Relaxed structures from a DFT study of La on Si's site in GeSi3 (P-4m2)

They can include metastable forms and reference structures, such as a clean host or a free molecule. Learned potentials proposed many of the starting structures, and made any amorphous part.

A periodic cell (Ge12LaSi35, charge -1), relaxed in r2SCAN:
48
Lattice="-3.8855 -7.7711 -5.4926 3.8855 -7.7711 5.4926 -7.7711 3.8855 5.4926" pbc="T T T"
Si -5.884 -5.925 -2.838
La -1.9 -4.735 -2.653
Si -1.924 -7.549 -1.531
Si -5.798 -3.976 -1.524
Si -1.943 -11.557 -1.443
Si -5.824 -7.812 -1.418
Si -1.951 -2.621 -0.506
Ge -3.83 -7.828 -0.055
Ge -7.706 -4.028 -0.102
Ge -0.042 -11.762 0.014
Ge -0.04 -7.826 -0.038
Ge -3.908 -4.002 -0.024
Si -7.648 -2.178 1.34
Si -0.082 -13.78 1.359
Si -0.012 -9.761 1.378
Si -3.906 -9.748 1.368
Si -7.78 -5.897 1.387
Si -3.889 -5.925 1.385
Si 0 -5.886 1.378
Si -3.812 -2.004 1.357
Si 0.029 -1.965 1.384
Si -5.839 -9.761 2.726
Si -1.957 -9.75 2.72
Si 1.925 -9.51 2.722
Si -5.837 -5.891 2.737
Si -1.947 -5.86 2.726
Si -5.756 -2.011 2.703
Si -1.911 -1.981 2.739
Si -9.692 -5.698 2.768
Si -5.831 -0.061 4.036
Si -5.826 -11.704 4.055
Si -5.85 -7.835 4.097
Si -1.951 -7.804 4.068
Si 1.918 -7.633 4.062
Si -5.843 -3.936 4.069
Si -1.942 -3.919 4.075
Ge -3.878 -7.9 5.496
Ge -0.019 -7.798 5.487
Ge -3.899 -3.944 5.465
Ge 0.003 -3.918 5.471
Ge -3.891 -0.058 5.464
Ge -7.736 -0.047 5.491
Si -3.918 -5.889 6.866
Si -0.072 -5.862 6.873
Si -3.895 -1.991 6.862
Si -1.993 -5.868 8.22
Si -5.828 -1.832 8.212
Ge -3.903 -3.958 10.905

A periodic cell (Ge12LaSi35, charge +1), relaxed in r2SCAN:
48
Lattice="-3.8855 -7.7711 -5.4926 3.8855 -7.7711 5.4926 -7.7711 3.8855 5.4926" pbc="T T T"
Si -5.819 -5.83 -2.853
La -1.861 -5.809 -1.776
Si -5.844 -7.755 -1.484
Si -5.852 -3.912 -1.479
Si -1.938 -11.684 -1.431
Si -1.955 -8.503 -1.057
Si -1.938 -3.12 -1.021
Ge -3.971 -7.821 0.02
Ge -7.762 -3.855 -0.044
Ge -3.965 -3.831 0.019
Si -7.719 -5.826 1.3
Si 0.076 -13.617 1.432
Si -3.927 -9.759 1.421
Si -0.026 -9.787 1.399
Si -3.852 -5.827 1.378
Si -0.02 -5.823 1.355
Si -7.817 -1.93 1.356
Si -3.888 -1.894 1.418
Si 0.011 -1.873 1.402
Si -9.669 -5.923 2.598
Si -5.87 -9.729 2.74
Si -1.961 -9.711 2.734
Si -5.829 -5.851 2.699
Si -1.927 -5.829 2.726
Si -5.868 -1.928 2.676
Si -1.924 -1.944 2.724
Si -5.828 -3.886 4.006
Si -5.833 0.016 4.011
Si -5.842 -11.67 4.066
Si -5.841 -7.78 4.062
Si -1.944 -7.767 4.056
Si 1.94 -7.744 4.057
Si -1.941 -3.879 4.053
Ge -3.885 -7.788 5.442
Ge -3.898 -3.884 5.436
Ge -3.89 -0.007 5.429
Ge -7.773 -11.611 5.473
Ge -7.773 -7.834 5.485
Ge -0.008 -7.759 5.461
Ge -7.704 -3.959 5.525
Ge -0.008 -3.893 5.465
Ge -7.686 0.081 5.527
Si -3.87 -5.833 6.809
Si -3.89 -1.943 6.834
Si -0.023 -5.829 6.862
Si -5.821 -5.738 8.098
Si -1.97 -5.809 8.191
Si -5.819 -1.941 8.191

A periodic cell (Ge12LaSi35, atomic moments summing to 0.4 μB), relaxed in r2SCAN:
48
Lattice="-3.8855 -7.7711 -5.4926 3.8855 -7.7711 5.4926 -7.7711 3.8855 5.4926" pbc="T T T"
Si -5.821 -5.83 -2.872
La -1.883 -5.809 -1.799
Si -1.939 -11.659 -1.482
Si -5.849 -7.753 -1.498
Si -5.853 -3.911 -1.503
Si -1.932 -8.549 -0.929
Si -1.939 -3.066 -0.906
Ge -7.753 -3.86 -0.054
Ge -0.025 -11.698 -0.033
Ge -3.988 -7.816 0.027
Ge -3.99 -3.862 0.024
Si -7.732 -5.815 1.315
Si -7.817 -1.938 1.348
Si 0.057 -13.61 1.389
Si -3.933 -9.756 1.412
Si -0.013 -9.766 1.376
Si -3.871 -5.838 1.384
Si -0.008 -5.814 1.377
Si -3.886 -1.913 1.398
Si 0.017 -1.878 1.4
Si -9.675 -5.858 2.636
Si -5.867 -9.739 2.746
Si -1.955 -9.705 2.709
Si -5.837 -5.845 2.715
Si -1.933 -5.829 2.724
Si -1.927 -1.952 2.716
Si -5.863 -1.92 2.662
Si -1.939 -7.769 4.045
Si 1.941 -7.769 4.009
Si -5.816 -3.868 4.004
Si -5.83 0.01 4.012
Si -5.85 -11.676 4.074
Si -5.84 -7.786 4.065
Si -1.939 -3.883 4.056
Ge -3.873 -7.792 5.441
Ge 0.008 -7.775 5.443
Ge -3.895 -3.882 5.445
Ge 0.01 -3.886 5.445
Ge -3.887 0.001 5.435
Ge 3.857 -7.743 5.459
Ge -7.669 -3.916 5.539
Ge -7.672 0.064 5.541
Si -3.874 -5.843 6.817
Si -0.023 -5.831 6.84
Si -3.888 -1.939 6.841
Si -5.822 -5.796 8.121
Si -1.961 -5.815 8.189
Si -5.819 -1.94 8.195

A periodic cell (Ge12LaSi35, charge -2, atomic moments summing to 0.3 μB), relaxed in r2SCAN:
48
Lattice="-3.8855 -7.7711 -5.4926 3.8855 -7.7711 5.4926 -7.7711 3.8855 5.4926" pbc="T T T"
Si -5.874 -5.913 -2.833
La -2.085 -4.779 -2.513
Si -1.944 -11.582 -1.459
Si -1.921 -7.598 -1.533
Si -5.802 -3.966 -1.489
Si -5.805 -7.804 -1.412
Si -1.958 -2.625 -0.537
Ge -0.043 -11.768 0.008
Ge -3.818 -7.837 -0.038
Ge -0.032 -7.834 -0.037
Ge -7.718 -3.958 -0.047
Ge -3.917 -4.008 0.026
Si -0.108 -13.81 1.305
Si -3.9 -9.76 1.379
Si -0.01 -9.772 1.378
Si -7.771 -5.878 1.388
Si -3.898 -5.938 1.411
Si 0.001 -5.878 1.357
Si -7.709 -2.089 1.411
Si -3.802 -1.994 1.369
Si 0.027 -1.958 1.365
Si -5.834 -9.757 2.729
Si -1.948 -9.747 2.73
Si -1.929 -5.855 2.71
Si -5.758 -2.004 2.7
Si -1.889 -1.96 2.731
Si -5.837 -5.899 2.757
Si -9.696 -5.729 2.756
Si -5.811 -11.703 4.045
Si 1.915 -7.679 4.029
Si -1.927 -3.902 4.044
Si -5.825 -0.052 4.027
Si -5.843 -7.838 4.111
Si -1.948 -7.785 4.05
Si -5.829 -3.93 4.072
Ge -3.865 -3.935 5.45
Ge -3.864 -7.886 5.506
Ge -0.014 -7.797 5.478
Ge 0.006 -3.92 5.462
Ge -7.728 -0.037 5.471
Ge -3.882 -0.04 5.46
Si -3.911 -5.878 6.85
Si -0.066 -5.862 6.871
Si -3.884 -1.983 6.852
Si -1.988 -5.865 8.206
Si -5.82 -5.662 8.176
Si -5.828 -1.858 8.2
Ge -3.903 -3.982 10.859

A periodic cell (Ge12LaSi35, charge -1), relaxed in r2SCAN:
48
Lattice="-3.8855 -7.7711 -5.4926 3.8855 -7.7711 5.4926 -7.7711 3.8855 5.4926" pbc="T T T"
Si -5.991 -6.05 -2.639
Si -1.994 -11.692 -1.438
Si -1.901 -7.808 -1.364
Si -5.862 -4.017 -1.383
Si -1.869 -3.946 -1.389
Si -5.877 -7.914 -1.309
Ge -3.869 -7.822 0.016
Ge -7.795 -3.907 0.016
Ge -3.855 -3.94 -0.031
Ge -0.027 -15.327 0.086
Ge 0.015 -7.614 0.051
Ge 0.016 -3.77 0.074
La -0.093 -12.572 1.302
Si -3.892 -9.767 1.417
Si -0.006 -9.55 1.443
Si -7.754 -5.856 1.412
Si -3.86 -5.859 1.382
Si -3.831 -2.007 1.404
Si 0.022 -1.785 1.384
Si -0.003 -5.712 1.46
Si -7.698 -1.994 1.462
Si -5.794 -5.855 2.747
Si -9.707 -5.825 2.746
Si -5.828 -9.805 2.77
Si -1.962 -9.804 2.781
Si 1.925 -9.761 2.771
Si -1.95 -5.889 2.775
Si 1.926 -5.9 2.806
Si -9.573 -2.02 2.818
Si -5.75 -1.972 2.761
Si -1.896 -2.007 2.753
Si -5.883 -11.718 4.126
Si -5.758 -7.841 4.061
Si -1.941 -7.85 4.117
Si 1.965 -7.838 4.127
Si -5.824 -3.9 4.1
Si -1.939 -3.949 4.106
Si -5.837 -0.036 4.12
Ge -7.754 -6.585 4.647
Ge -3.874 -7.825 5.547
Ge 0.012 -7.83 5.512
Ge -0.001 -3.96 5.542
Ge -3.889 -3.917 5.522
Ge -3.919 -0.068 5.571
Si -3.923 -5.863 6.913
Si -0.07 -5.914 6.945
Si -3.915 -2.002 6.956
Si -1.997 -5.872 8.269

A periodic cell (Ge12LaSi35, charge +3), relaxed in r2SCAN:
48
Lattice="-3.8855 -7.7711 -5.4926 3.8855 -7.7711 5.4926 -7.7711 3.8855 5.4926" pbc="T T T"
Si -2.06 -5.88 -2.904
Si -6.642 -5.886 -2.081
Si -1.952 -11.651 -1.498
Si -1.932 -7.745 -1.458
Si -1.91 -3.929 -1.472
Si -5.831 -7.912 -1.295
Si -5.796 -3.832 -1.316
Ge -3.838 -11.668 0.004
Ge -3.828 -7.776 -0.014
Ge -11.561 -3.88 0.038
Ge -7.784 -3.926 -0.002
Ge -3.795 -3.904 -0.022
La -0.892 -12.963 1.363
Si -3.868 -9.721 1.378
Si 0.036 -9.653 1.389
Si -7.741 -5.873 1.405
Si -3.816 -5.832 1.365
Si 0.022 -5.83 1.407
Si -3.87 -1.977 1.427
Si -7.797 -1.945 1.447
Si 0.005 -1.945 1.378
Si -5.807 -9.764 2.702
Si -1.926 -9.744 2.7
Si -1.904 -5.872 2.738
Si -9.712 -5.804 2.693
Si -5.748 -5.805 2.665
Si -5.825 -1.981 2.736
Si -1.916 -1.998 2.731
Si -5.625 -7.781 3.942
Si -5.819 -11.668 4.077
Si -1.879 -7.8 4.103
Si 2.006 -7.791 4.141
Si -5.776 -3.909 4.07
Si -1.897 -3.937 4.087
Si -5.833 -0.036 4.103
Ge -7.622 -7.191 4.972
Ge -7.75 -3.837 5.414
Ge -3.827 -7.824 5.495
Ge 0.059 -7.833 5.515
Ge -3.845 -3.923 5.471
Ge -7.78 -0.03 5.462
Ge -3.927 -0.098 5.553
Si -3.917 -5.853 6.861
Si -0.143 -5.858 6.921
Si -3.89 -2.03 6.93
Si -5.804 -5.848 8.221
Si -5.816 -2.008 8.242
Si -2.044 -5.861 8.257

A periodic cell (Ge12LaSi35, charge +3, atomic moments summing to 1 μB), relaxed in r2SCAN:
48
Lattice="-3.8855 -7.7711 -5.4926 3.8855 -7.7711 5.4926 -7.7711 3.8855 5.4926" pbc="T T T"
Si -6.597 -5.915 -2.134
Si -1.954 -11.642 -1.499
Si -1.943 -3.919 -1.464
Si -1.947 -7.789 -1.448
Si -5.835 -7.93 -1.303
Si -5.845 -3.848 -1.304
Ge -3.842 -11.671 0.006
Ge -3.838 -7.788 -0.005
Ge -7.818 -3.904 0.027
Ge -3.831 -3.904 -0.02
Ge -11.579 -3.842 0.051
Si 0 -1.94 1.346
La -0.832 -12.914 1.415
Si -3.876 -9.726 1.389
Si 0.037 -9.663 1.405
Si -7.748 -5.867 1.395
Si -3.821 -5.835 1.36
Si 0.016 -5.836 1.396
Si -7.761 -1.954 1.417
Si -3.868 -1.982 1.412
Si -5.818 -9.766 2.713
Si -1.936 -9.749 2.713
Si -1.907 -5.88 2.732
Si -9.726 -5.814 2.674
Si -5.755 -5.803 2.661
Si -9.709 -1.997 2.68
Si -5.805 -1.961 2.741
Si -1.911 -2.003 2.717
Si -5.633 -7.774 3.949
Si -5.836 -11.67 4.087
Si -1.888 -7.805 4.097
Si 2.001 -7.791 4.13
Si -5.784 -3.902 4.06
Si -1.903 -3.937 4.077
Si -5.833 -0.029 4.086
Ge -7.622 -7.189 4.98
Ge -7.755 -3.857 5.416
Ge -3.828 -7.806 5.496
Ge 0.056 -7.836 5.504
Ge -3.851 -3.922 5.47
Ge -3.928 -0.091 5.549
Ge -7.776 -0.03 5.459
Si -3.903 -5.851 6.865
Si -0.125 -5.879 6.892
Si -3.896 -2.022 6.927
Si -5.797 -5.839 8.224
Si -5.819 -2.005 8.241
Si -2.017 -5.847 8.254

A periodic cell (Ge12LaSi35, atomic moments summing to 0.5 μB), relaxed in r2SCAN:
48
Lattice="-3.8855 -7.7711 -5.4926 3.8855 -7.7711 5.4926 -7.7711 3.8855 5.4926" pbc="T T T"
Si -1.991 -5.83 -2.765
Si -6.665 -5.901 -2.109
Si -1.956 -11.657 -1.515
Si -1.883 -7.758 -1.434
Si -1.867 -3.933 -1.417
Si -5.789 -7.9 -1.348
Si -5.846 -3.853 -1.303
Ge -3.841 -11.673 -0.013
Ge -3.807 -7.788 -0.01
Ge -3.808 -3.885 -0.02
Ge -7.79 -3.86 0.075
Si 0.042 -1.89 1.344
La -0.726 -13.005 1.395
Si -3.859 -9.735 1.384
Si 0.038 -9.68 1.4
Si -7.717 -5.865 1.392
Si -3.813 -5.825 1.356
Si 0.045 -5.802 1.394
Si -3.861 -1.976 1.419
Si -7.789 -1.94 1.487
Si -5.796 -9.799 2.734
Si -1.925 -9.759 2.736
Si -1.893 -5.87 2.737
Si -9.694 -5.804 2.7
Si -5.736 -5.85 2.702
Si -1.885 -1.988 2.712
Si -5.805 -1.973 2.762
Si -5.649 -7.822 3.984
Si -5.805 -11.712 4.096
Si 1.999 -7.857 4.071
Si -1.893 -7.812 4.09
Si -5.784 -3.922 4.079
Si -1.909 -3.926 4.066
Si -5.788 -0.044 4.098
Ge -7.656 -7.132 4.944
Ge -7.734 -11.602 5.492
Ge -3.826 -7.821 5.524
Ge 0.068 -7.84 5.479
Ge -3.848 -3.923 5.494
Ge -7.735 -3.848 5.491
Ge -3.861 -0.084 5.538
Ge -7.725 0.027 5.512
Si -0.075 -5.88 6.848
Si -3.88 -5.863 6.879
Si -3.879 -2.019 6.931
Si -5.802 -5.892 8.222
Si -1.945 -5.871 8.243
Si -5.81 -2.022 8.256

A periodic cell (Ge12LaSi35, charge +2, atomic moments summing to 0.5 μB), relaxed in r2SCAN:
48
Lattice="-3.8855 -7.7711 -5.4926 3.8855 -7.7711 5.4926 -7.7711 3.8855 5.4926" pbc="T T T"
Si -2.018 -5.86 -2.84
Si -6.586 -5.933 -2.119
Si -1.946 -11.661 -1.498
Si -1.896 -3.928 -1.45
Si -1.904 -7.757 -1.448
Si -5.792 -7.942 -1.309
Si -5.831 -3.865 -1.289
Ge -3.827 -11.68 0.011
Ge -3.803 -7.794 0
Ge -7.798 -3.877 0.05
Ge -3.801 -3.906 -0.015
Ge -11.588 -3.84 0.041
La -0.81 -12.919 1.407
Si -3.852 -9.738 1.389
Si 0.046 -9.654 1.392
Si -7.726 -5.857 1.401
Si -3.804 -5.84 1.365
Si 0.038 -5.819 1.405
Si -3.863 -1.985 1.422
Si 0.023 -1.928 1.366
Si -7.782 -1.937 1.463
Si -5.795 -9.773 2.717
Si -1.916 -9.773 2.721
Si -1.891 -5.889 2.743
Si -9.698 -5.806 2.699
Si -5.736 -5.815 2.678
Si -1.898 -2.017 2.725
Si -5.808 -1.973 2.75
Si -5.615 -7.792 3.958
Si -5.814 -11.676 4.097
Si -1.874 -7.825 4.099
Si 2.008 -7.813 4.115
Si -1.886 -3.951 4.083
Si -5.762 -3.91 4.075
Si -5.809 -0.039 4.1
Ge -7.621 -7.174 4.959
Ge -7.731 -3.833 5.437
Ge -3.812 -7.812 5.513
Ge 0.067 -7.841 5.505
Ge -3.831 -3.912 5.482
Ge -3.891 -0.073 5.541
Ge -7.754 -0.008 5.479
Si -0.104 -5.882 6.902
Si -3.888 -5.845 6.865
Si -3.872 -2.01 6.925
Si -5.788 -5.857 8.222
Si -5.801 -2.012 8.243
Si -2 -5.859 8.264

A periodic cell (Ge12LaSi35, charge -2, atomic moments summing to 0.3 μB), relaxed in r2SCAN:
48
Lattice="-3.8855 -7.7711 -5.4926 3.8855 -7.7711 5.4926 -7.7711 3.8855 5.4926" pbc="T T T"
Si -5.953 -6.006 -2.663
Si -2.008 -11.691 -1.459
Si -1.907 -7.807 -1.359
Si -5.866 -4 -1.406
Si -1.883 -3.939 -1.383
Si -5.871 -7.877 -1.325
Ge -3.871 -7.814 0.024
Ge 0.023 -7.631 0.042
Ge -7.782 -3.893 0.022
Ge -3.868 -3.921 -0.029
Ge -0.019 -15.347 0.107
Ge 0.017 -3.791 0.08
La -0.041 -12.567 1.188
Si -3.893 -9.762 1.422
Si -7.762 -5.837 1.417
Si -3.865 -5.846 1.386
Si -3.834 -1.987 1.411
Si 0.02 -1.809 1.386
Si -0.01 -9.528 1.473
Si -0.01 -5.73 1.462
Si -7.724 -1.987 1.485
Si -9.706 -5.822 2.742
Si -5.807 -5.844 2.749
Si -5.825 -9.799 2.778
Si -1.957 -9.799 2.777
Si 1.921 -9.745 2.781
Si -1.952 -5.888 2.778
Si 1.923 -5.897 2.801
Si -9.608 -2.023 2.829
Si -5.753 -1.95 2.757
Si -1.899 -1.993 2.764
Si -5.879 -11.714 4.137
Si -5.762 -7.831 4.06
Si -1.955 -7.846 4.111
Si 1.97 -7.829 4.135
Si -5.827 -3.882 4.079
Si -1.93 -3.945 4.112
Si -5.834 -0.023 4.117
Ge -7.766 -6.567 4.641
Ge 0.006 -7.816 5.507
Ge -3.894 -3.909 5.515
Ge -3.887 -7.822 5.564
Ge 0.014 -3.96 5.551
Ge -3.912 -0.052 5.565
Si -3.934 -5.851 6.917
Si -0.062 -5.907 6.959
Si -3.913 -1.993 6.954
Si -1.995 -5.865 8.264

A periodic cell (Ge12LaSi35, charge +2, atomic moments summing to 0.5 μB), relaxed in r2SCAN:
48
Lattice="-3.8855 -7.7711 -5.4926 3.8855 -7.7711 5.4926 -7.7711 3.8855 5.4926" pbc="T T T"
Si -2.073 -5.803 -2.746
Si -5.824 -5.804 -2.588
Si -1.985 -11.562 -1.45
Si -1.944 -7.706 -1.393
Si -1.955 -3.902 -1.39
Si -5.793 -7.758 -1.318
Si -5.801 -3.844 -1.326
Ge -7.762 -7.752 0.038
Ge 0.003 -7.692 0.011
Ge 0 -3.9 0.024
Ge -3.857 -11.613 0.069
Ge -3.847 -7.749 0.061
Ge -7.752 -3.84 0.078
Ge -3.851 -3.839 0.057
La -0.142 -13.687 0.328
Si -7.737 -5.809 1.41
Si -3.834 -5.792 1.422
Si -3.863 -9.675 1.472
Si -0.024 -9.591 1.514
Si -0.007 -5.811 1.458
Si -0.009 -1.977 1.526
Si -7.824 -1.914 1.494
Si -3.875 -1.931 1.473
Si -5.785 -5.766 2.733
Si -9.68 -5.741 2.732
Si -5.852 -9.685 2.777
Si -1.954 -9.679 2.838
Si -1.93 -5.799 2.814
Si -5.831 -1.917 2.79
Si -1.954 -1.913 2.829
Si 1.864 -7.844 4.01
Si -5.723 -11.685 4.054
Si -5.741 -7.701 4.078
Si -5.813 -3.858 4.116
Si -1.914 -3.86 4.146
Si -5.808 0.012 4.126
Si -1.917 -7.735 4.152
Ge -7.759 3.043 5.008
Ge -7.753 -7.077 5.184
Ge -3.873 -3.869 5.52
Ge -3.856 -7.766 5.561
Ge 0.034 -7.782 5.56
Si -3.857 -5.808 6.898
Si 0.099 -5.817 6.914
Si -3.881 -1.927 6.909
Si -5.815 -5.884 8.205
Si -1.888 -5.853 8.228
Si -5.792 -1.926 8.275

A periodic cell (Ge12LaSi35, charge +1), relaxed in r2SCAN:
48
Lattice="-3.8855 -7.7711 -5.4926 3.8855 -7.7711 5.4926 -7.7711 3.8855 5.4926" pbc="T T T"
Si -1.995 -5.827 -2.811
Si -5.756 -5.852 -2.709
Si -1.956 -11.598 -1.43
Si -5.801 -7.762 -1.365
Si -1.909 -7.71 -1.414
Si -5.796 -3.922 -1.381
Si -1.921 -3.949 -1.419
Ge -7.74 -7.791 0.024
Ge -3.841 -7.771 0.014
Ge -3.837 -3.883 0.006
Ge -3.848 -11.665 0.066
Ge -7.709 -3.873 0.059
La -0.086 -13.733 0.396
Si -3.851 -9.701 1.436
Si -7.716 -5.846 1.401
Si -3.818 -5.823 1.397
Si -3.828 -1.977 1.433
Si -0.01 -9.605 1.507
Si 0.024 -5.831 1.454
Si -7.752 -1.954 1.488
Si 0.032 -2.015 1.547
Si -5.761 -5.805 2.723
Si -5.828 -9.725 2.767
Si -1.949 -9.723 2.821
Si -9.639 -5.774 2.751
Si -1.912 -5.834 2.796
Si -5.774 -1.957 2.763
Si -1.93 -1.947 2.819
Si -5.704 -11.73 4.048
Si 1.894 -7.874 4.025
Si -1.899 -7.777 4.134
Si -5.724 -7.741 4.07
Si -5.791 -3.89 4.105
Si -1.901 -3.896 4.136
Si -5.787 -0.027 4.107
Ge -7.735 3.004 5.023
Ge -7.721 -7.134 5.213
Ge -3.858 -3.904 5.517
Ge -7.748 -3.826 5.501
Ge -7.746 -0.033 5.505
Ge -3.833 -7.802 5.551
Ge 0.048 -7.804 5.55
Si 0.081 -5.857 6.94
Si -3.864 -5.845 6.897
Si -3.865 -1.956 6.906
Si -5.815 -5.91 8.206
Si -1.896 -5.894 8.204
Si -5.765 -1.954 8.286

A periodic cell (Ge12LaSi35, charge +1), relaxed in r2SCAN:
48
Lattice="-3.8855 -7.7711 -5.4926 3.8855 -7.7711 5.4926 -7.7711 3.8855 5.4926" pbc="T T T"
Si -5.757 -5.858 -2.733
Si -1.968 -11.595 -1.477
Si -1.913 -7.715 -1.459
Si -5.79 -7.771 -1.398
Si -1.908 -3.95 -1.443
Si -5.798 -3.931 -1.403
Ge -3.845 -11.668 0.044
Ge -7.732 -7.794 -0.013
Ge -3.832 -7.781 -0.019
Ge -7.711 -3.877 0.029
Ge -3.83 -3.882 -0.027
La -0.093 -13.613 0.369
Si -3.849 -9.703 1.41
Si -7.714 -5.85 1.367
Si -3.809 -5.826 1.353
Si 0.029 -5.847 1.421
Si -3.827 -1.98 1.407
Si -0.001 -9.641 1.501
Si 0.026 -2.054 1.494
Si -7.749 -1.96 1.459
Si -9.765 -1.938 2.65
Si -5.828 -9.732 2.737
Si -9.654 -5.776 2.701
Si -5.747 -5.801 2.681
Si -5.772 -1.956 2.737
Si -1.951 -9.736 2.799
Si -1.909 -5.847 2.762
Si -1.924 -1.957 2.787
Si -5.718 -11.725 4.035
Si 1.905 -7.869 4.012
Si -5.708 -7.737 4.025
Si -1.902 -7.785 4.106
Si -5.785 -3.893 4.071
Si -1.892 -3.907 4.102
Si -5.786 -0.024 4.079
Ge -7.719 -7.023 5.082
Ge -7.737 3.12 5.091
Ge -3.834 -7.808 5.527
Ge 0.045 -7.808 5.522
Ge -7.748 -3.857 5.467
Ge -3.85 -3.906 5.483
Ge -7.741 -0.064 5.477
Si 0.078 -5.861 6.917
Si -3.859 -5.844 6.865
Si -3.862 -1.957 6.873
Si -5.793 -5.908 8.189
Si -1.902 -5.885 8.182
Si -5.762 -1.965 8.255

A periodic cell (Ge12LaSi35, atomic moments summing to 0.5 μB), relaxed in r2SCAN:
48
Lattice="-3.8855 -7.7711 -5.4926 3.8855 -7.7711 5.4926 -7.7711 3.8855 5.4926" pbc="T T T"
La -3.028 -6.176 -3.983
Si -5.79 -5.807 -2.781
Si -1.981 -9.647 -2.744
Si -2.036 -11.593 -1.418
Si -5.897 -7.706 -1.403
Si -5.906 -3.892 -1.416
Si -1.945 -7.798 -1.293
Si -2.003 -3.762 -1.347
Ge -0.136 -11.677 -0.02
Ge -7.815 -7.747 0.03
Ge -3.956 -7.729 0.022
Ge -7.834 -3.862 0.029
Ge -3.967 -3.848 0.021
Ge -0.042 -3.844 0.033
Ge -0.015 -7.803 0.097
Si -0.101 -9.792 1.387
Si -3.953 -9.688 1.409
Si -7.806 -5.801 1.424
Si -3.921 -5.787 1.411
Si -0.073 -5.812 1.405
Si -7.666 -1.89 1.416
Si -3.875 -1.907 1.412
Si -0.042 -1.879 1.425
Si 1.844 -9.726 2.666
Si 1.854 -5.765 2.735
Si -5.901 -9.659 2.756
Si -2.019 -9.707 2.766
Si -5.854 -5.783 2.754
Si -1.996 -5.801 2.776
Si -5.785 -1.901 2.787
Si -1.973 -1.896 2.777
Si -8.728 -1.867 3.531
Si -5.886 -11.646 4.044
Si 1.741 -7.777 3.953
Si -2.014 -7.761 4.095
Si -5.938 -7.713 4.092
Si -5.884 -3.858 4.11
Si -1.996 -3.85 4.104
Si -5.861 0.056 4.107
Ge -3.97 -7.729 5.494
Ge -0.075 -7.744 5.504
Ge -3.939 -3.853 5.508
Ge -0.062 -3.864 5.511
Si -3.933 -5.8 6.9
Si 0.02 -5.808 6.906
Si -3.962 -1.916 6.91
Si -1.951 -5.815 8.212
Ge -4.088 -4.166 10.674

A periodic cell (Ge12LaSi35, atomic moments summing to 0.5 μB), relaxed in r2SCAN:
48
Lattice="-3.8855 -7.7711 -5.4926 3.8855 -7.7711 5.4926 -7.7711 3.8855 5.4926" pbc="T T T"
Si -2.004 -5.834 -2.777
Si -5.782 -5.858 -2.689
Si -2.025 -11.637 -1.458
Si -1.908 -7.729 -1.394
Si -5.822 -3.93 -1.356
Si -1.908 -3.947 -1.392
Si -5.821 -7.769 -1.348
Ge -7.759 -7.786 0.047
Ge -3.849 -7.771 0.02
Ge -3.844 -3.882 0.011
Ge -3.877 -11.682 0.08
Ge 0.006 -7.772 0.072
Ge -7.726 -3.873 0.088
Ge 0.003 -3.922 0.078
La -0.109 -13.649 0.426
Si -3.848 -9.706 1.433
Si -7.736 -5.845 1.434
Si -3.831 -5.817 1.402
Si -0.007 -9.728 1.502
Si 0.001 -5.85 1.466
Si -7.762 -1.957 1.519
Si -3.843 -1.978 1.452
Si 0.017 -1.964 1.508
Si -5.763 -5.807 2.745
Si -5.816 -9.722 2.761
Si -1.949 -9.747 2.827
Si 1.967 -5.856 2.785
Si -9.678 -5.79 2.769
Si -1.93 -5.845 2.81
Si -5.788 -1.949 2.797
Si -1.926 -1.942 2.82
Si 1.86 -7.85 4.037
Si -5.714 -11.683 4.069
Si -5.718 -7.754 4.061
Si -1.924 -7.792 4.144
Si -5.821 -3.892 4.132
Si -1.922 -3.898 4.138
Si -5.822 -0.013 4.145
Ge -7.761 3.004 4.941
Ge -7.768 -6.99 4.985
Ge -3.874 -3.906 5.528
Ge -3.85 -7.81 5.577
Ge 0.019 -7.802 5.567
Si -3.876 -5.84 6.921
Si -3.878 -1.959 6.923
Si 0.042 -5.865 6.968
Si -5.817 -5.908 8.243
Si -1.927 -5.866 8.254

A periodic cell (Ge12LaSi35, charge -1), relaxed in r2SCAN:
48
Lattice="-3.8855 -7.7711 -5.4926 3.8855 -7.7711 5.4926 -7.7711 3.8855 5.4926" pbc="T T T"
La -4.253 -6.744 -4.516
Si -2.017 -5.804 -2.776
Si -5.958 -5.642 -2.556
Si -1.913 -11.621 -1.447
Si -5.848 -7.69 -1.38
Si -1.911 -7.727 -1.435
Si -1.95 -3.915 -1.426
Si -5.886 -3.745 -1.291
Ge -3.839 -11.618 -0.008
Ge -0.006 -7.871 0.014
Ge -3.856 -7.726 -0.018
Ge -0.017 -4.032 0.001
Ge -3.86 -3.837 0.009
Ge -7.812 -3.803 0.089
Si -0.029 -9.848 1.33
Si -3.864 -9.666 1.385
Si -0.006 -5.942 1.409
Si -7.767 -5.809 1.388
Si -3.862 -5.784 1.39
Si -0.002 -2.076 1.399
Si -3.859 -1.917 1.412
Si -7.808 -1.885 1.485
Si -1.928 -9.673 2.74
Si -5.82 -9.648 2.719
Si -9.713 -5.803 2.727
Si -5.805 -5.793 2.724
Si -5.817 -1.918 2.74
Si -1.932 -5.793 2.764
Si -1.928 -1.89 2.763
Si -5.766 -11.593 4.032
Si 1.872 -7.832 3.956
Si -5.839 -7.72 4.057
Si -1.93 -7.735 4.091
Si -5.838 -3.867 4.077
Si -1.915 -3.842 4.099
Si -5.837 0.016 4.068
Ge -7.748 2.642 4.563
Ge -7.762 -7.891 5.467
Ge -3.888 -7.781 5.475
Ge 0.034 -7.747 5.502
Ge -3.884 -3.877 5.467
Ge -3.911 -0.002 5.502
Si -3.89 -5.828 6.848
Si 0.021 -5.785 6.906
Si -3.89 -1.946 6.886
Si -5.867 -5.903 8.155
Si -1.946 -5.811 8.201
Si -5.833 -1.927 8.226
